Relaxed surfaces of CoRuAlSi (P4/nmm)

Miller indices refer to the conventional cell with roughly a = 4.1 Å, c = 5.6 Å. A slab's termination, or an adsorbate's site, needn't be the most stable one. Unless it was free, the lattice is the bulk crystal's, which may come from another functional.

A (100) slab (4 Al, 4 Co, 4 Ru and 4 Si atoms, net moment 1.1 μB), relaxed in RPBE:
16
Lattice="4.1456 0 0 0 5.7139 0 0 0 20.6385" pbc="T T F"
Al 2.073 1.366 7.064
Ru 0 2.916 7.205
Si 2.073 4.363 7.284
Co 0 0.012 7.365
Si 0 1.437 9.227
Ru 2.073 2.844 9.304
Al 0 4.338 9.272
Co 2.073 0.008 9.355
Ru 0 2.87 11.335
Co 0 5.706 11.284
Al 2.073 1.376 11.367
Si 2.073 4.276 11.412
Co 2.073 5.702 13.273
Si 0 1.351 13.354
Ru 2.073 2.798 13.433
Al 0 4.348 13.574

A (100) slab with H added as an adsorbate (8 Al, 8 Co, 1 H, 8 Ru and 8 Si atoms, net moment 1.7 μB), relaxed in RPBE with the first 16 atoms held:
33
Lattice="4.1456 5.7139 0 -4.1456 5.7139 0 0 0 20.6385" pbc="T T F"
Al -2.073 7.08 5.814
Al 2.073 7.08 5.814
Ru 0 2.916 5.956
Si -2.073 4.363 6.034
Si 2.073 4.363 6.034
Ru 0 8.629 5.956
Co 0 0.012 6.115
Co 0 5.725 6.115
Si 0 1.437 7.976
Al 0 4.339 8.022
Si 0 7.151 7.976
Al 0 10.053 8.022
Co -2.073 5.722 8.104
Co 2.073 5.722 8.104
Ru -2.073 8.558 8.054
Ru 2.073 8.558 8.054
Co 0 5.703 10.04
Co 0 11.422 10.039
Ru -0.003 2.871 10.099
Si -2.077 4.284 10.134
Al -2.073 7.088 10.112
Al 2.074 7.101 10.104
Ru 0.001 8.584 10.092
Si 2.076 4.282 10.154
Co -2.085 5.675 12.032
Co 2.069 5.747 12.008
Si -0.004 1.348 12.12
Si 0.003 7.058 12.111
Ru -2.071 8.494 12.179
Ru 2.062 8.551 12.212
Al 0.058 4.356 12.273
Al -0.048 10.072 12.29
H -1.735 4.409 13.123
